Relaxed structures: Cd(0001) on Li2CO3(001) (zabuyelite structure)

The metal film is strained to fit the substrate, and the learned potential PET-MAD placed it. DFT then relaxed the substrate's upper half and the film's two nearest planes, with the rest of the film rigid.

The substrate's slab alone (24 C, 48 Li and 72 O atoms), relaxed in r2SCAN+rVV10:
144
Lattice="-2.5435 4.2592 0 -21.3971 -12.7777 0 0 0 31.343" pbc="T T F"
Li -18.219 -10.451 5.521
O -23.733 -8.729 5.5
O -18.895 -8.729 5.5
Li -15.925 -6.192 5.521
Li -11.087 -6.192 5.521
O -16.601 -4.469 5.5
O -11.763 -4.469 5.5
Li -8.792 -1.933 5.521
Li -3.954 -1.933 5.521
O -9.468 -0.21 5.5
O -4.63 -0.21 5.5
Li -1.66 2.327 5.521
C -20.606 -11.878 5.733
O -21.247 -10.774 5.687
C -18.312 -7.619 5.733
C -13.474 -7.619 5.733
O -18.952 -6.515 5.687
O -14.114 -6.515 5.687
C -11.18 -3.36 5.733
C -6.342 -3.36 5.733
O -11.82 -2.256 5.687
O -6.982 -2.256 5.687
C -4.047 0.899 5.733
O -4.688 2.004 5.687
O -21.884 -7.61 6.04
O -17.046 -7.61 6.04
O -14.751 -3.35 6.04
O -9.913 -3.35 6.04
O -7.619 0.909 6.04
O -2.781 0.909 6.04
Li -20.634 -9.067 6.153
Li -15.796 -9.067 6.153
Li -13.501 -4.808 6.153
Li -8.664 -4.808 6.153
Li -6.369 -0.548 6.153
Li -1.531 -0.548 6.153
Li -21.622 -7.447 8.017
Li -16.784 -7.447 8.017
Li -14.49 -3.188 8.017
Li -9.652 -3.188 8.017
Li -7.358 1.071 8.017
Li -2.52 1.071 8.017
O -20.351 -8.886 8.146
O -15.513 -8.886 8.146
O -13.218 -4.627 8.146
O -8.38 -4.627 8.146
O -6.086 -0.368 8.146
O -1.248 -0.368 8.146
O -18.442 -9.989 8.451
C -19.101 -8.898 8.468
O -16.148 -5.73 8.451
O -11.31 -5.73 8.451
C -16.806 -4.639 8.468
C -11.969 -4.639 8.468
O -9.016 -1.471 8.451
O -4.178 -1.471 8.451
C -9.674 -0.38 8.468
C -4.836 -0.38 8.468
O -1.883 2.788 8.451
C -2.542 3.88 8.468
O -20.813 -12.055 8.811
O -18.518 -7.795 8.811
O -13.68 -7.795 8.811
O -11.386 -3.536 8.811
O -6.548 -3.536 8.811
O -4.253 0.723 8.811
Li -21.479 -10.243 8.936
Li -19.185 -5.984 8.936
Li -14.347 -5.984 8.936
Li -12.053 -1.725 8.936
Li -7.215 -1.725 8.936
Li -4.92 2.534 8.936
Li -20.414 -11.885 10.752
Li -18.119 -7.626 10.752
Li -13.281 -7.626 10.752
Li -10.987 -3.366 10.752
Li -6.149 -3.366 10.752
Li -3.855 0.893 10.752
O -21.081 -10.074 10.878
O -18.786 -5.814 10.878
O -13.948 -5.814 10.878
O -11.654 -1.555 10.878
O -6.816 -1.555 10.878
O -4.521 2.704 10.878
C -20.497 -8.971 11.22
C -15.66 -8.971 11.22
O -21.156 -7.879 11.237
O -16.318 -7.879 11.237
C -13.365 -4.712 11.22
C -8.527 -4.712 11.22
O -14.024 -3.62 11.237
O -9.186 -3.62 11.237
C -6.233 -0.453 11.22
C -1.395 -0.453 11.22
O -6.891 0.639 11.237
O -2.053 0.639 11.237
O -19.248 -8.983 11.544
O -16.953 -4.724 11.544
O -12.116 -4.724 11.544
O -9.821 -0.465 11.544
O -4.983 -0.465 11.544
O -2.689 3.794 11.544
Li -17.975 -10.422 11.672
Li -15.68 -6.163 11.672
Li -10.842 -6.163 11.672
Li -8.548 -1.904 11.672
Li -3.71 -1.904 11.672
Li -1.416 2.356 11.672
Li -18.962 -8.799 13.531
Li -16.667 -4.54 13.531
Li -11.829 -4.54 13.531
Li -9.535 -0.281 13.531
Li -4.697 -0.281 13.531
Li -2.402 3.979 13.531
O -22.546 -10.255 13.643
O -17.708 -10.255 13.643
O -15.414 -5.996 13.643
O -10.576 -5.996 13.643
O -8.281 -1.737 13.643
O -3.443 -1.737 13.643
O -20.64 -11.351 13.995
C -21.281 -10.246 13.953
O -18.345 -7.091 13.995
O -13.507 -7.091 13.995
C -18.987 -5.987 13.953
C -14.149 -5.987 13.953
O -11.213 -2.832 13.995
O -6.375 -2.832 13.995
C -11.855 -1.727 13.953
C -7.017 -1.727 13.953
O -4.081 1.427 13.995
C -4.722 2.532 13.953
O -20.698 -9.137 14.193
O -15.86 -9.137 14.193
Li -21.374 -7.414 14.166
Li -16.536 -7.414 14.166
O -13.566 -4.878 14.193
O -8.728 -4.878 14.193
Li -14.242 -3.154 14.166
Li -9.404 -3.154 14.166
O -6.434 -0.618 14.193
O -1.596 -0.618 14.193
Li -7.109 1.105 14.166
Li -2.271 1.105 14.166

The strained film alone (64 Cd atoms), relaxed in r2SCAN+rVV10:
64
Lattice="-2.5435 4.2592 0 -21.3971 -12.7777 0 0 0 31.343" pbc="T T F"
Cd -21.013 -12.396 16.709
Cd -18.338 -10.799 16.709
Cd -20.947 -9.468 16.709
Cd -15.663 -9.202 16.709
Cd -18.273 -7.871 16.71
Cd -12.989 -7.605 16.709
Cd -15.598 -6.274 16.709
Cd -10.314 -6.007 16.709
Cd -12.923 -4.676 16.709
Cd -7.64 -4.41 16.71
Cd -10.249 -3.079 16.709
Cd -4.965 -2.813 16.709
Cd -7.574 -1.482 16.709
Cd -2.29 -1.216 16.709
Cd -4.899 0.115 16.709
Cd -2.225 1.713 16.709
Cd -20.106 -10.879 19.401
Cd -22.715 -9.548 19.401
Cd -17.431 -9.282 19.401
Cd -20.04 -7.951 19.401
Cd -14.756 -7.685 19.401
Cd -17.365 -6.354 19.401
Cd -12.082 -6.088 19.401
Cd -14.691 -4.757 19.401
Cd -9.407 -4.49 19.401
Cd -12.016 -3.159 19.401
Cd -6.732 -2.893 19.401
Cd -9.341 -1.562 19.401
Cd -4.058 -1.296 19.401
Cd -6.667 0.035 19.401
Cd -1.383 0.301 19.401
Cd -3.992 1.632 19.401
Cd -21.023 -12.382 22.056
Cd -18.348 -10.785 22.056
Cd -20.957 -9.454 22.056
Cd -15.674 -9.187 22.056
Cd -18.283 -7.856 22.056
Cd -12.999 -7.59 22.056
Cd -15.608 -6.259 22.056
Cd -10.324 -5.993 22.056
Cd -12.933 -4.662 22.056
Cd -7.65 -4.396 22.056
Cd -10.259 -3.065 22.056
Cd -4.975 -2.799 22.056
Cd -7.584 -1.468 22.056
Cd -2.3 -1.201 22.056
Cd -4.909 0.13 22.056
Cd -2.235 1.727 22.056
Cd -20.109 -10.873 24.841
Cd -22.718 -9.542 24.841
Cd -17.435 -9.276 24.841
Cd -20.044 -7.945 24.841
Cd -14.76 -7.679 24.841
Cd -17.369 -6.348 24.841
Cd -12.085 -6.082 24.841
Cd -14.695 -4.751 24.841
Cd -9.411 -4.484 24.841
Cd -12.02 -3.153 24.841
Cd -6.736 -2.887 24.841
Cd -9.345 -1.556 24.841
Cd -4.062 -1.29 24.841
Cd -6.671 0.041 24.841
Cd -1.387 0.307 24.841
Cd -3.996 1.638 24.841
